Relaxed structures from a DFT study of HCl adsorbed on a free monolayer of MoS2, with one top S in 16 missing

They can include metastable forms and reference structures, such as a clean host or a free molecule. Learned potentials proposed many of the starting structures, and made any amorphous part.

A slab (ClHMo16S31), relaxed in r2SCAN+rVV10 with the first atom held:
49
Lattice="12.6927 0 0 -6.3464 10.9922 0 0 0 20" pbc="T T F"
S 1.587 0.916 5.052
S 6.332 9.178 5.003
S 4.749 0.936 5.101
S 7.915 0.936 5.102
S 11.076 0.915 5.052
S -0.015 3.679 5.08
S 3.17 3.677 5.091
S 6.332 3.678 5.102
S 9.494 3.676 5.091
S -1.604 6.432 5.076
S 1.575 6.432 5.077
S 4.769 6.425 5.054
S 7.894 6.425 5.053
S -3.195 9.2 5.052
S -0.015 9.189 5.091
S 3.166 9.2 5.053
Mo -0.015 1.814 6.609
Mo 3.153 1.839 6.644
Mo 9.511 1.839 6.645
Mo -1.61 4.597 6.634
Mo 1.581 4.597 6.633
Mo 4.752 4.608 6.646
Mo 7.911 4.608 6.646
Mo -3.215 7.362 6.608
Mo -0.015 7.351 6.633
Mo 3.186 7.362 6.608
Mo 6.332 7.401 6.571
Mo -4.822 10.066 6.57
Mo -1.613 10.095 6.645
Mo 1.584 10.095 6.645
Mo 4.792 10.066 6.571
Mo 6.332 1.85 6.661
S 1.528 0.86 8.163
S 4.734 0.927 8.209
S 7.929 0.927 8.21
S 11.136 0.86 8.164
S -0.015 3.662 8.166
S 3.156 3.683 8.199
S 6.332 3.694 8.21
S 9.508 3.683 8.199
S -1.621 6.443 8.173
S 1.592 6.442 8.173
S 4.784 6.506 8.164
S 7.879 6.506 8.164
S -3.273 9.174 8.163
S -0.015 9.173 8.197
S 3.243 9.174 8.163
H 0.028 2.791 10.438
Cl 0.068 2.017 11.468

A slab (ClHMo16S31), relaxed in r2SCAN+rVV10 with the first atom held:
49
Lattice="12.6927 0 0 -6.3464 10.9922 0 0 0 20" pbc="T T F"
S 1.587 0.916 5.052
S 6.331 9.178 5.003
S 4.749 0.935 5.1
S 7.913 0.935 5.1
S 11.075 0.916 5.052
S -0.015 3.68 5.077
S 3.167 3.677 5.09
S 6.331 3.677 5.105
S 9.495 3.677 5.09
S -1.604 6.431 5.077
S 1.573 6.431 5.077
S 4.767 6.425 5.052
S 7.895 6.425 5.052
S -3.196 9.2 5.052
S -0.015 9.189 5.09
S 3.165 9.2 5.052
Mo -0.015 1.818 6.607
Mo 3.153 1.839 6.644
Mo 9.509 1.839 6.644
Mo -1.606 4.595 6.634
Mo 1.576 4.595 6.634
Mo 4.748 4.609 6.645
Mo 7.915 4.609 6.645
Mo -3.215 7.362 6.608
Mo -0.015 7.351 6.633
Mo 3.185 7.362 6.608
Mo 6.331 7.401 6.57
Mo -4.822 10.066 6.57
Mo -1.614 10.095 6.644
Mo 1.583 10.095 6.644
Mo 4.792 10.066 6.57
Mo 6.331 1.845 6.661
S 1.526 0.863 8.162
S 4.732 0.925 8.209
S 7.93 0.925 8.209
S 11.136 0.862 8.162
S -0.015 3.659 8.173
S 3.153 3.683 8.198
S 6.331 3.696 8.203
S 9.509 3.683 8.198
S -1.621 6.441 8.173
S 1.59 6.441 8.173
S 4.782 6.507 8.163
S 7.88 6.507 8.163
S -3.273 9.174 8.163
S -0.015 9.174 8.198
S 3.242 9.174 8.163
H 6.335 2.803 10.495
Cl 6.337 2.025 11.522

A slab (ClHMo16S31), relaxed in r2SCAN+rVV10 with the first atom held:
49
Lattice="12.6927 0 0 -6.3464 10.9922 0 0 0 20" pbc="T T F"
S 1.587 0.916 5.052
S 6.331 9.178 5.002
S 4.748 0.935 5.102
S 7.914 0.936 5.101
S 11.075 0.916 5.053
S -0.015 3.679 5.077
S 3.168 3.676 5.09
S 6.331 3.678 5.101
S 9.494 3.676 5.091
S -1.604 6.431 5.076
S 1.573 6.431 5.076
S 4.767 6.425 5.052
S 7.894 6.425 5.051
S -3.195 9.201 5.052
S -0.016 9.19 5.091
S 3.165 9.201 5.053
Mo -0.015 1.818 6.608
Mo 3.153 1.839 6.644
Mo 9.509 1.839 6.645
Mo -1.607 4.595 6.633
Mo 1.576 4.595 6.633
Mo 4.751 4.608 6.644
Mo 7.911 4.608 6.644
Mo -3.216 7.361 6.605
Mo -0.015 7.352 6.633
Mo 3.185 7.361 6.607
Mo 6.331 7.401 6.57
Mo -4.822 10.066 6.57
Mo -1.614 10.095 6.647
Mo 1.583 10.095 6.645
Mo 4.792 10.066 6.57
Mo 6.331 1.85 6.66
S 1.526 0.862 8.163
S 4.734 0.93 8.208
S 7.928 0.927 8.21
S 11.137 0.862 8.163
S -0.015 3.659 8.173
S 3.154 3.684 8.197
S 6.331 3.694 8.209
S 9.508 3.684 8.197
S -1.622 6.442 8.172
S 1.59 6.441 8.172
S 4.783 6.505 8.162
S 7.879 6.506 8.162
S -3.275 9.172 8.161
S -0.015 9.172 8.198
S 3.242 9.173 8.163
Cl -1.812 10.25 11.437
H -1.981 9.037 11.809
